Relaxed structures: amorphous Zn64Sn31In5 oxide

A learned potential made each cell by melting and quenching, and DFT then relaxed it at 0 K.

A cell of the glass, with its volume free (In2O56Sn13Zn27), relaxed in r2SCAN+rVV10:
98
Lattice="10.6999 0 0 0 10.6999 0 0 0 10.6999" pbc="T T T"
Sn 2.406 3.822 0.038
Sn 7.552 0.269 0.329
O 3.949 5.088 0.264
O 3.711 8.036 0.339
Zn 4.206 0.843 0.421
Sn 10.091 2.278 0.63
O 6.869 5.121 0.598
O 8.63 9.337 0.835
O 9.843 7.023 1.033
O 5.816 10.391 1.186
O 10.198 4.135 1.543
Zn 3.849 6.608 1.545
Zn 2.198 9.162 1.465
O 8.441 1.583 1.658
O 3.024 0.202 1.795
O 5.515 2.856 1.834
O 2.437 3.345 1.976
O 0.365 1.469 2.267
Zn 6.628 5.837 2.371
Sn 9.028 8.231 2.495
Zn 7.254 2.715 2.662
O 2.46 7.619 2.698
Zn 4.16 3.894 2.861
O 7.192 7.574 2.946
O 0.134 9.189 2.883
Zn 6.139 9.546 2.897
Sn 2.266 1.565 2.992
O 4.74 5.712 3.026
Zn 9.867 0.268 3.143
O 7.747 4.546 3.274
Zn 9.822 4.909 3.26
O 8.133 10.009 3.437
O 9.921 6.83 3.806
O 3.577 2.622 4.204
Sn 1.071 7.814 4.157
O 5.061 8.505 4.186
O 5.754 0.232 4.461
In 3.757 6.855 4.514
O 2.229 0.349 4.625
O 7.488 2.176 4.597
O 1.859 6.006 4.807
Zn 5.375 2.081 5.023
O 9.767 4.073 4.998
O 9.819 0.589 5.114
Zn 6.593 7.589 5.057
Sn 7.75 0.206 5.295
Sn 7.748 4.176 5.265
Sn 4.09 10.051 5.345
O 2.695 8.574 5.414
O 5.731 3.941 5.572
Zn 10.17 2.375 5.73
Zn 9.321 7.27 5.705
O 0.09 8.593 5.776
O 7.727 6.159 5.913
Zn 0.821 10.433 5.855
O 7.83 8.921 5.966
Zn 2.954 2.52 6.163
Zn 1.288 4.922 6.306
O 4.908 6.611 6.3
O 4.241 1.163 6.509
O 1.149 2.953 6.487
O 5.148 9.39 6.949
O 10.608 6.114 7.023
O 7.19 0.9 7.195
O 3.121 4.274 7.232
Sn 4.962 4.835 7.158
O 8.034 3.814 7.253
Zn 0.659 7.831 7.523
O 9.8 1.694 7.591
Zn 8.996 5.391 7.678
Zn 4.222 7.88 7.684
O 1.259 0.118 7.768
Zn 5.305 0.382 8.045
In 7.418 8.775 7.988
Zn 0.971 2.094 8.223
O 2.416 7.868 8.298
O 9.573 8.787 8.429
Zn 10.085 10.611 8.383
Sn 8.146 2.27 8.511
O 5.922 4.57 8.831
O 5.893 7.602 8.889
Zn 2.302 9.817 9.074
O 8.711 6.32 9.32
O 6.766 10.084 9.405
O 4.042 10.49 9.465
Zn 6.792 6.19 9.728
O 9.246 3.547 9.86
O 9.263 0.866 9.979
O 6.747 2.065 9.969
O 1.081 2.42 10.13
Zn 2.144 7.173 10.105
O 3.922 2.568 10.163
O 1.178 5.43 10.239
Zn 5.178 9.029 10.258
Zn 9.964 8.524 10.355
O 1.157 8.96 10.49
Sn 5.566 3.672 10.668
Sn 9.831 5.35 10.674

A cell of the glass, with its volume free (In2O56Sn13Zn27), relaxed in r2SCAN+rVV10:
98
Lattice="10.5955 0 0 0 10.5955 0 0 0 10.5955" pbc="T T T"
O 4.652 1.136 0.06
O 2.757 9.595 0.097
O 10.306 0.509 0.151
O 7.387 3.118 0.151
Sn 7.383 7.219 0.416
O 7.653 0.461 0.511
Zn 9.082 2.121 0.502
O 4.239 3.795 0.516
O 0.905 4.798 0.652
Zn 6.033 4.4 0.845
O 3.423 6.889 1.026
Sn 2.825 5.012 1.072
O 5.906 8.813 1.111
Zn 2.962 0.669 1.161
O 0.585 7.501 1.434
O 8.502 8.346 1.727
Zn 2.173 8.547 1.667
O 8.851 5.603 1.761
O 6.276 6.225 1.86
Zn 10.498 0.41 2.067
Zn 10.302 4.358 2.073
Sn 7.253 9.987 2.185
O 10.108 2.491 2.444
Zn 4.912 7.509 2.445
O 1.661 10.45 2.581
O 5.982 3.739 2.786
Sn 9.759 7.096 2.817
O 5.864 0.777 2.914
O 2.974 4.623 3.016
Zn 7.458 5.104 3.119
O 8.905 0.133 3.209
O 3.532 8.711 3.298
Zn 4.714 4.801 3.798
O 0.193 5.474 3.768
O 6.645 8.916 3.833
O 10.587 8.357 4.147
Sn 6.379 2.328 4.184
O 8.068 3.437 4.268
Zn 1.672 4.195 4.349
O 8.196 6.46 4.434
Sn 1.914 9.402 4.38
Sn 9.862 2.546 4.504
O 5.154 6.551 4.45
In 4.983 10.106 4.482
O 1.297 2.32 4.808
In 9.304 9.896 5.094
O 3.172 0.198 5.213
O 5.238 3.596 5.367
Zn 0.703 6.563 5.433
Sn 6.716 7.577 5.353
O 6.198 0.9 5.571
O 0.649 10.303 5.681
O 9.024 1.297 5.842
Zn 3.805 6.919 5.842
O 2.254 5.237 5.923
O 2.119 7.948 5.856
O 10.105 3.768 6.128
Zn 8.774 5.229 6.086
O 5.061 8.641 6.101
Zn 3.588 3.857 6.377
O 7.976 9.01 6.397
Sn 1.856 1.138 6.52
O 9.964 6.657 6.797
Zn 7.016 0.075 7.107
O 7.141 6.621 7.113
Zn 6.022 4.112 7.167
O 4.445 5.539 7.295
O 3.209 2.323 7.411
O 7.893 3.992 7.501
Sn 9.336 2.481 7.584
Zn 1.194 8.626 7.561
Zn 4.228 9.616 7.612
Zn 2.375 5.635 7.876
O 2.379 10.217 7.908
O 0.532 1.632 7.967
Sn 8.761 7.687 8.012
Zn 5.598 6.643 8.435
O 10.117 9.137 8.412
O 5.682 0.049 8.531
O 8.114 1.09 8.479
O 5.522 2.975 8.687
O 1.552 7.07 8.858
O 4.567 8.156 8.923
O 2.505 4.332 9.25
Sn 3.7 2.671 9.439
Zn 8.142 4.618 9.433
Zn 1.263 0.244 9.513
O 9.66 3.307 9.476
O 7.606 8.58 9.459
O 9.076 6.42 9.668
Zn 8.942 10.111 9.723
Sn 6.498 1.537 9.758
Zn 0.899 3.341 9.751
O 6.516 5.741 9.885
Zn 2.999 7.772 9.885
Zn 4.961 9.661 10.218
Zn 0.277 6.591 10.328
O 2.099 1.89 10.428

A cell of the glass, with its volume free (In2O56Sn13Zn27), relaxed in r2SCAN+rVV10:
98
Lattice="10.6944 0 0 0 10.6944 0 0 0 10.6944" pbc="T T T"
O 2.421 5.552 0.741
O 10.151 6.305 0.691
O 9.235 3.047 0.759
O 1.487 2.532 0.933
Zn 2.947 3.711 0.914
O 5.609 6.117 0.894
Sn 5.971 4.046 0.98
Zn 3.941 7.055 0.955
O 2.366 8.122 1.086
O 7.396 9.888 1.176
O 6.392 2.053 1.35
O 4.299 0.137 1.54
Sn 8.268 1.331 1.542
Zn 9.21 4.831 1.52
Zn 2.46 10.002 1.604
Sn 9.18 8.918 1.658
Sn 1.118 6.677 1.824
O 9.726 0.141 2.222
Zn 0.56 1.582 2.296
O 4.38 3.474 2.272
Zn 5.785 9.485 2.255
O 7.347 4.758 2.393
Zn 6.363 6.686 2.729
O 8.104 7.582 2.65
O 0.14 8.327 2.65
O 4.701 8.004 2.769
Sn 5.078 1.539 2.895
O 10.439 5.446 3.097
O 1.603 0.162 3.164
O 8.512 2.294 3.334
O 2.236 6.222 3.548
O 6.31 0.098 3.598
O 0.504 2.679 4.025
Zn 4.369 4.344 4.029
Zn 9.247 6.957 4.091
Sn 7.637 3.881 4.207
O 3.804 1.287 4.334
O 5.268 5.989 4.339
Sn 0.693 9.499 4.275
O 5.868 2.996 4.363
Sn 1.053 4.648 4.408
Sn 3.729 7.408 4.57
Zn 2.057 1.75 4.821
Zn 9.542 1.812 4.926
O 2.788 3.869 5.015
O 8.05 5.701 5.015
O 2.388 8.856 5.06
O 10.45 7.98 5.254
Zn 6.119 9.844 5.308
O 10.123 0.033 5.412
O 7.656 8.603 5.421
Zn 4.778 2.042 5.811
O 8.418 3.218 5.943
Zn 6.631 6.912 5.899
O 5.079 8.225 5.906
O 0.274 4.858 6.183
O 2.987 6.601 6.373
O 5.265 0.373 6.615
Sn 9.196 8.9 6.641
O 2.022 1.26 6.667
Zn 3.259 4.759 6.748
Zn 9.116 5.283 6.711
O 4.79 3.519 7.009
Zn 1.548 7.952 6.964
Zn 0.364 0.535 7.229
Zn 6.727 3.845 7.199
Zn 3.426 0.102 7.379
O 6.537 5.737 7.522
O 9.074 7.088 7.49
Zn 4.214 7.84 7.624
O 0.213 9.367 7.657
Zn 0.587 3.878 7.84
Zn 6.619 0.7 7.894
O 8.186 10.152 7.855
O 2.892 9.127 8.099
O 7.217 2.441 8.361
O 10.596 2.073 8.539
O 2.373 4.185 8.454
Zn 4.054 3.03 8.708
O 9.588 4.599 8.666
O 1.107 7.087 8.906
O 3.447 1.263 9.15
O 4.341 6.79 9.261
In 9.73 6.811 9.415
O 5.93 10.217 9.371
Sn 8.806 2.871 9.464
Zn 2.5 5.867 9.455
Sn 6.234 6.161 9.482
Zn 1.444 8.934 9.505
In 1.47 1.521 9.843
O 7.53 7.598 9.8
Sn 7.803 9.667 9.783
O 8.493 0.93 10.249
O 7.284 4.536 10.194
Zn 4.609 0.361 10.37
O 4.5 3.821 10.355
O 9.629 8.9 10.411
O 1.436 10.395 10.688

A cell of the glass, with its volume free (In2O56Sn13Zn27), relaxed in r2SCAN+rVV10:
98
Lattice="10.5265 0 0 0 10.5265 0 0 0 10.5265" pbc="T T T"
O 1.483 2.725 0.016
O 1.932 5.434 0.031
Sn 4.514 1.665 0.087
O 8.203 8.949 0.1
Zn 7.934 2.437 0.4
Sn 0.338 4.323 0.586
O 10.152 6.384 0.551
Sn 6.418 9.814 0.571
Zn 3.309 6.646 0.66
O 2.12 8.217 0.842
Sn 5.932 5.149 0.969
Zn 8.481 7.271 1.017
O 8.949 3.949 1.217
O 0.769 0.417 1.313
Zn 9.411 10.248 1.313
O 4.673 0.108 1.36
O 7.729 0.775 1.513
O 3.755 2.909 1.46
Zn 1.992 2.126 1.967
Zn 0.643 7.41 2.019
O 4.5 6.143 2.067
Zn 2.157 9.789 2.063
O 7.454 6.229 2.267
O 6.405 3.813 2.383
O 0.933 3.708 2.473
O 9.736 8.612 2.476
O 6.332 9.163 2.577
Sn 8.187 4.485 3.14
O 2.964 0.806 3.207
Zn 4.706 3.193 3.159
O 1.702 6.428 3.307
Zn 7.545 1.232 3.375
Sn 4.77 10.245 3.38
Zn 6.995 7.654 3.496
O 3.314 8.737 3.476
O 5.632 1.542 3.834
Sn 3.669 6.623 3.849
O 8.677 2.727 4.018
O 9.693 5.507 4.142
Sn 1.092 4.7 4.19
O 3.387 4.549 4.336
Zn 9.855 9.349 4.254
O 5.47 7.03 4.571
O 0.782 0.129 4.694
O 8.437 0.079 4.694
O 6.922 4.647 4.796
Zn 2.261 1.362 4.94
Zn 9.926 1.502 5.039
Zn 2.02 9.028 5.035
O 1.098 2.982 5.276
O 7.944 7.6 5.309
O 5.452 9.849 5.351
O 3.053 7.246 5.711
Zn 5.464 1.241 5.802
O 0.238 8.307 5.793
Zn 7.913 3.401 5.888
Zn 7.369 9.48 5.909
O 3.706 1.982 6.077
Sn 6.458 6.137 6.064
Sn 9.628 6.681 6.08
Zn 3.766 3.912 6.17
O 0.668 5.401 6.238
Zn 4.383 8.581 6.491
O 9.442 2.512 6.735
O 2.866 9.841 6.747
O 8.213 5.406 6.908
O 6.63 2.18 6.961
O 5.303 4.771 7.116
Zn 2.34 6.267 7.201
Sn 0.66 3.474 7.301
O 5.829 7.573 7.328
Zn 1.23 9.048 7.514
O 2.499 4.373 7.632
O 8.069 9.944 7.604
Zn 3.102 1.066 7.731
O 1.217 1.647 7.929
In 8.296 1.356 8.153
O 9.748 7.141 8.208
Sn 5.927 3.424 8.459
O 2.333 7.651 8.553
O 4.104 2.618 8.833
Zn 9.048 8.897 8.826
O 7.877 3.426 8.879
O 10.473 4.351 9.013
In 8.702 5.392 8.977
Zn 5.63 7.034 9.126
O 0.364 9.591 9.127
Zn 3.011 4.182 9.561
O 2.954 0.402 9.722
O 6.14 0.766 9.702
Zn 0.859 7.109 9.688
Sn 0.845 0.924 9.82
Zn 3.255 9 9.811
O 9.374 1.305 9.933
O 4.587 5.536 9.958
O 7.174 6.162 10.139
O 5.089 8.483 10.257
O 6.002 3.28 10.516

A cell of the glass, with its volume free (In2O56Sn13Zn27), relaxed in r2SCAN+rVV10:
98
Lattice="10.7216 0 0 0 10.7216 0 0 0 10.7216" pbc="T T T"
O 3.244 4.118 0.242
Zn 10.433 3.999 0.334
Zn 7.345 4.351 0.289
Zn 9.207 1.732 0.578
O 5.828 5.501 0.735
Sn 1.129 10.354 0.725
Sn 9.832 7.109 0.792
O 5.551 8.395 0.852
O 5.411 2.83 1.06
O 2.288 1.204 1.169
O 8.708 8.817 1.166
O 8.538 5.734 1.391
Zn 2.322 7.174 1.405
Zn 4.19 9.88 1.461
O 10.563 2.856 1.833
O 2.485 9.115 1.759
O 8.132 0.809 1.86
Sn 4.339 4.55 1.925
Zn 7.036 8.592 2.142
Sn 6.534 1.82 2.341
O 7.72 3.476 2.309
O 0.499 7.159 2.315
O 3.623 6.342 2.507
O 0.202 10.365 2.524
O 5.235 0.243 2.635
Zn 1.576 2.255 2.629
O 3.237 3.273 3.01
Sn 7.424 5.341 3.084
Zn 9.135 10.462 3.213
Zn 9.511 3.282 3.326
Zn 1.244 8.987 3.35
O 5.568 4.716 3.547
O 6.78 7.162 3.484
O 7.418 9.67 3.835
Zn 10.633 6.532 4.043
Zn 4.774 6.931 3.979
O 9.143 5.203 4.116
O 6.238 1.877 4.366
Zn 4.274 2.555 4.4
O 1.101 2.239 4.491
Sn 5.716 10.547 4.587
O 4.762 8.807 4.796
Zn 7.814 8.069 4.995
O 8.978 2.769 5.093
O 9.691 7.804 5.222
O 1.596 8.765 5.2
O 9.693 10.633 5.176
O 1.027 5.536 5.272
O 4.054 0.777 5.421
Zn 1.859 3.773 5.55
Zn 7.198 2.916 5.845
Sn 10.494 1.625 5.887
Zn 9.941 4.669 5.913
Zn 2.683 10.252 5.917
O 4.127 6.677 5.952
O 3.739 3.421 6.091
O 6.405 4.585 6.283
Zn 2.059 6.828 6.317
Sn 10.6 9.19 6.353
O 6.921 7.383 6.542
O 6.403 10.074 6.516
Sn 5.208 8.332 6.815
O 1.03 0.252 6.916
O 0.422 3.29 6.865
Sn 4.583 5.003 6.983
Zn 4.519 1.812 7.107
O 6.426 1.91 7.379
O 3.494 9.227 7.417
Zn 7.365 5.794 7.519
Sn 7.72 0.393 7.64
O 9.249 1.626 7.58
O 0.749 7.729 7.65
O 9.16 5.121 7.661
O 2.737 5.43 7.739
O 9.19 9.575 7.804
Zn 9.738 3.325 8.468
Zn 10.1 6.578 8.476
O 3.34 1.742 8.62
Zn 1.292 1.325 8.676
O 5.595 5.588 8.664
O 5.515 8.337 8.882
Zn 3.739 10.447 8.863
Zn 1.881 8.32 9.149
O 0.783 3.061 9.548
In 1.996 4.821 9.502
O 1.944 10.249 9.573
O 7.601 10.652 9.603
O 8.826 7.434 9.658
Sn 9.223 9.436 9.881
O 8.695 3.307 10.212
Sn 5.056 6.868 10.184
O 3.004 6.991 10.224
Zn 6.123 9.683 10.196
O 0.228 5.737 10.331
O 10.26 0.408 10.374
O 4.651 0.152 10.513
O 0.332 8.55 10.59
In 3.747 2.068 10.686

A cell of the glass, with its volume free (In2O58Sn14Zn27), relaxed in r2SCAN+rVV10:
101
Lattice="10.7643 0 0 0 10.7643 0 0 0 10.7643" pbc="T T T"
O 4.178 3.143 0.044
O 4.063 5.768 0.214
O 9.987 6.62 0.235
Zn 5.542 10.145 0.299
O 0.418 9.708 0.415
Zn 2.769 1.887 0.521
O 0.962 2.439 0.487
Sn 5.615 4.529 0.461
O 3.476 9.814 0.668
Sn 8.669 5.115 0.772
Sn 3.73 7.664 0.816
Zn 1.269 4.452 0.916
O 5.719 8.206 0.891
O 9.093 1.066 0.968
O 7.273 3.56 1.229
O 8.474 8.647 1.409
O 10.112 4.169 1.746
O 1.804 7.884 1.683
Sn 10.416 8 1.689
O 6.164 0.255 1.877
Zn 10.4 2.132 1.902
Zn 8.008 10.53 1.944
Sn 1.976 9.909 2.103
O 7.601 6.033 2.283
O 2.665 1.088 2.4
O 5.199 4.249 2.539
Zn 6.935 7.81 2.58
O 1.783 4.751 2.705
O 4.098 6.864 2.73
Zn 4.587 0.323 2.882
O 0.234 9.549 3.067
O 10.379 6.651 3.226
Zn 7.018 4.47 3.307
Sn 3.607 5.004 3.389
Sn 10.538 4.583 3.644
O 0.164 2.526 3.737
O 3.336 9.667 3.652
O 8.377 10.395 3.795
Zn 1.914 1.94 4.134
O 6.152 8.667 4.096
O 8.654 4.228 4.341
In 4.237 7.922 4.494
O 5.364 0.854 4.603
Zn 10.036 10.196 4.607
O 3.159 3.417 4.711
Zn 0.396 7.333 4.824
Sn 6.873 10.334 5.037
O 3.735 5.871 5.253
O 5.983 3.75 5.447
O 0.613 5.256 5.364
Zn 7.794 3.005 5.541
O 1.743 8.403 5.625
Zn 2.838 10.046 5.641
Sn 4.59 2.267 5.808
O 9.668 8.316 5.775
O 2.752 1.16 5.852
O 7.868 1.123 5.984
O 10.667 0.249 6.224
Sn 2.382 4.625 6.407
O 4.277 8.707 6.44
O 6.933 6.675 6.645
Zn 5.504 5.228 6.661
Zn 10.273 4.41 6.802
O 7.018 9.461 6.822
Zn 0.396 9.225 6.942
O 8.837 3.201 7.235
O 1.106 3.301 7.245
Sn 8.684 7.575 7.33
O 5.335 1.316 7.399
Sn 9.348 1.252 7.362
O 3.961 3.629 7.359
Zn 2.735 7.828 7.366
Zn 1.765 1.293 7.642
O 1.883 6.125 7.62
Sn 5.754 8.009 7.75
O 9.361 5.75 7.913
O 4.651 6.347 8.046
O 2.001 9.797 8.006
Zn 6.584 0.007 8.321
O 10.44 8.155 8.459
Zn 7.921 4.573 8.632
O 0.099 1.35 8.747
O 7.531 8.117 8.864
O 8.395 0.555 8.984
Sn 4.725 2.373 9.003
Zn 0.128 6.281 9.146
O 5.198 9.437 9.072
O 3.022 1.292 9.281
O 6.302 3.643 9.264
Zn 3.068 5.798 9.259
Zn 3.434 10.121 9.278
Zn 0.324 3.194 9.474
Zn 1.131 8.823 9.628
O 2.755 7.772 9.743
O 1.314 4.899 9.862
O 5.957 1.044 10.009
O 9.154 3.721 9.997
Zn 10.157 0.316 10.258
O 7.127 5.787 10.371
In 7.704 2.1 10.498
Zn 7.41 7.741 10.699
